Relaxed crystal structures

La6OsI10 (P-1), relaxed in r2SCAN+rVV10:
{"group": "P-1", "cell": {"a": 8.058, "b": 9.844, "c": 10.115, "alpha": 108.56, "beta": 97.67, "gamma": 105.91}, "sites": [["La", "2i", 0.0271, 0.7239, 0.9186], ["La", "2i", 0.1196, 0.0418, 0.7469], ["La", "2i", 0.3731, 0.144, 0.1804], ["Os", "1a", 0, 0, 0], ["I", "2i", 0.0896, 0.3731, 0.8164], ["I", "2i", 0.193, 0.7234, 0.6372], ["I", "2i", 0.2762, 0.0869, 0.4637], ["I", "2i", 0.3679, 0.4764, 0.2797], ["I", "2i", 0.4488, 0.8134, 0.091]]}

Ca6TeI10 (P-1), relaxed in r2SCAN+rVV10:
{"group": "P-1", "cell": {"a": 7.738, "b": 9.915, "c": 9.945, "alpha": 108.6, "beta": 97.16, "gamma": 105.68}, "sites": [["Ca", "2i", 0.0216, 0.6672, 0.893], ["Ca", "2i", 0.137, 0.0462, 0.7255], ["Ca", "2i", 0.4115, 0.1566, 0.197], ["Te", "1a", 0, 0, 0], ["I", "2i", 0.0948, 0.3631, 0.8254], ["I", "2i", 0.1796, 0.7274, 0.6351], ["I", "2i", 0.2681, 0.0869, 0.4551], ["I", "2i", 0.3724, 0.4642, 0.2782], ["I", "2i", 0.4482, 0.824, 0.0878]]}
